Relaxed structures: Cu2SiS2Se

In Cu2SiS2Se, a fraction x of the Se atoms was replaced by Te. Every composition used one cell of 12 atoms with 2 of these sites, and the atoms and the lattice relaxed.

Cu2SiS2Se (Imm2), relaxed in PBEsol+D3 (SIESTA):
{"group": "Imm2", "cell": {"a": 3.736, "b": 10.934, "c": 5.273}, "sites": [["Cu", "4d", 0, 0.1748, 0.0025], ["S", "4d", 0, 0.3341, 0.7328], ["Se", "2a", 0, 0, 0.7186], ["Si", "2b", 0, 0.5, 0.9391]]}

Cu4Si2S4TeSe (Cm), relaxed in PBEsol (our DFT code):
{"group": "Cm", "cell": {"a": 6.598, "b": 11.059, "c": 6.596, "beta": 109.72}, "sites": [["Cu", "4b", 0.0012, 0.1734, 0.4998], ["Cu", "4b", 0.0066, 0.315, 0.9927], ["S", "4b", 0.3651, 0.1673, 0.6329], ["S", "4b", 0.3661, 0.3348, 0.1359], ["Se", "2a", 0.3544, 0.5, 0.645], ["Si", "2a", 0.4576, 0.5, 0.0279], ["Si", "2a", 0.4717, 0, 0.5424], ["Te", "2a", 0.3665, 0, 0.1335]]}

Cu4Si2S4TeSe (Cm), relaxed in r2SCAN (our DFT code):
{"group": "Cm", "cell": {"a": 6.661, "b": 11.146, "c": 6.659, "beta": 110.12}, "sites": [["Cu", "4b", 0.0018, 0.1745, 0.4994], ["Cu", "4b", 0.0052, 0.3155, 0.9939], ["S", "4b", 0.3669, 0.337, 0.134], ["S", "4b", 0.3671, 0.1649, 0.6321], ["Se", "2a", 0.352, 0.5, 0.6477], ["Si", "2a", 0.4577, 0.5, 0.0275], ["Si", "2a", 0.4723, 0, 0.5422], ["Te", "2a", 0.3647, 0, 0.1352]]}

Cu4Si2S4TeSe (Cm), relaxed in PBEsol+D3 (SIESTA):
{"group": "Cm", "cell": {"a": 6.568, "b": 11.012, "c": 6.564, "beta": 109.44}, "sites": [["Cu", "4b", 0.0005, 0.1733, 0.5002], ["Cu", "4b", 0.009, 0.3131, 0.991], ["S", "4b", 0.3633, 0.168, 0.6327], ["S", "4b", 0.3665, 0.3342, 0.1376], ["Se", "2a", 0.3539, 0.5, 0.6453], ["Si", "2a", 0.4585, 0.5, 0.0291], ["Si", "2a", 0.4702, 0, 0.5416], ["Te", "2a", 0.3674, 0, 0.1326]]}

Cu2SiS2Te (Imm2), relaxed in HSE06 (our DFT code):
{"group": "Imm2", "cell": {"a": 3.902, "b": 11.286, "c": 5.593}, "sites": [["Cu", "4d", 0, 0.1825, 0.0113], ["S", "4d", 0, 0.3374, 0.7339], ["Si", "2b", 0, 0.5, 0.922], ["Te", "2a", 0, 0, 0.716]]}
